Relaxed surfaces of TlYO8N2 (P2/c)

Miller indices refer to the conventional cell with roughly a = 5.5 Å, b = 9.2 Å, c = 5.5 Å, beta = 90.5°. A slab's termination, or an adsorbate's site, needn't be the most stable one. Unless it was free, the lattice is the bulk crystal's, which may come from another functional.

A (010) slab (8 N, 32 O, 4 Tl and 4 Y atoms), relaxed in r2SCAN+rVV10 with the first 20 atoms held:
48
Lattice="5.5321 0 0 0.0975 5.5753 0 0 0 33.1905" pbc="T T F"
Tl 0.024 1.394 13.086
Y 2.839 4.181 13.339
O 3.5 0.563 14.609
O 2.081 2.225 14.609
O 4.795 3.456 14.664
O 0.884 4.907 14.664
N 2.79 1.394 15.284
N 0.073 4.181 15.347
O 2.79 1.394 16.48
O 0.073 4.181 16.543
O 0.024 1.394 16.647
O 2.839 4.181 16.711
N 0.024 1.394 17.844
N 2.839 4.181 17.907
O 4.746 0.668 18.527
O 0.835 2.119 18.527
O 3.549 3.35 18.582
O 2.13 5.013 18.582
Y 2.79 1.394 19.852
Tl 0.073 4.181 20.104
O 0.024 1.394 7.622
O 2.839 4.181 7.696
N 0.024 1.394 8.813
N 2.839 4.181 8.888
O 4.729 0.682 9.502
O 0.852 2.106 9.502
O 3.555 3.351 9.57
O 2.124 5.012 9.57
Y 2.79 1.394 10.854
Tl 0.073 4.181 11.108
O 1.517 2.955 11.976
O 4.161 5.408 11.976
O 1.47 0.168 12.217
O 4.111 2.619 12.217
O 1.518 2.956 20.974
O 4.16 5.407 20.974
O 1.469 0.168 21.215
O 4.112 2.62 21.215
Tl 0.024 1.394 22.083
Y 2.839 4.181 22.336
O 3.506 0.564 23.621
O 2.075 2.224 23.621
O 4.778 3.469 23.689
O 0.901 4.893 23.689
N 2.79 1.394 24.303
N 0.073 4.181 24.377
O 2.79 1.394 25.494
O 0.073 4.181 25.569

A (010) slab (12 N, 48 O, 6 Tl and 6 Y atoms), relaxed in r2SCAN+rVV10 with the first 28 atoms held:
72
Lattice="5.5321 0 0 0.0975 5.5753 0 0 0 42.188" pbc="T T F"
O 2.79 1.394 16.48
O 0.073 4.181 16.543
O 0.024 1.394 16.647
O 2.839 4.181 16.711
N 0.024 1.394 17.844
N 2.839 4.181 17.907
O 4.746 0.668 18.527
O 0.835 2.119 18.527
O 3.549 3.35 18.582
O 2.13 5.013 18.582
Y 2.79 1.394 19.852
Tl 0.073 4.181 20.104
O 1.518 2.956 20.976
O 4.16 5.407 20.976
O 1.469 0.168 21.212
O 4.111 2.619 21.212
Tl 0.024 1.394 22.084
Y 2.839 4.181 22.336
O 3.5 0.563 23.606
O 2.081 2.225 23.606
O 4.795 3.456 23.661
O 0.884 4.907 23.661
N 2.79 1.394 24.281
N 0.073 4.181 24.344
O 2.79 1.394 25.477
O 0.073 4.181 25.541
O 0.024 1.394 25.645
O 2.839 4.181 25.708
O 0.024 1.394 7.622
O 2.839 4.181 7.696
N 0.024 1.394 8.813
N 2.839 4.181 8.888
O 4.729 0.682 9.502
O 0.852 2.106 9.502
O 3.555 3.351 9.57
O 2.124 5.012 9.57
Y 2.79 1.394 10.854
Tl 0.073 4.181 11.108
O 1.517 2.955 11.976
O 4.161 5.408 11.976
O 1.47 0.168 12.217
O 4.111 2.619 12.217
Tl 0.024 1.394 13.086
Y 2.839 4.181 13.339
O 3.5 0.563 14.609
O 2.081 2.225 14.609
O 4.795 3.456 14.664
O 0.884 4.907 14.664
N 2.79 1.394 15.284
N 0.073 4.181 15.347
N 0.024 1.394 26.841
N 2.839 4.181 26.904
O 4.746 0.668 27.524
O 0.835 2.119 27.524
O 3.549 3.35 27.579
O 2.13 5.013 27.579
Y 2.79 1.394 28.849
Tl 0.073 4.181 29.102
O 1.518 2.956 29.971
O 4.16 5.407 29.971
O 1.469 0.168 30.212
O 4.112 2.62 30.212
Tl 0.024 1.394 31.08
Y 2.839 4.181 31.334
O 3.506 0.564 32.618
O 2.075 2.224 32.618
O 4.778 3.469 32.686
O 0.901 4.893 32.686
N 2.79 1.394 33.3
N 0.073 4.181 33.375
O 2.79 1.394 34.492
O 0.073 4.181 34.566
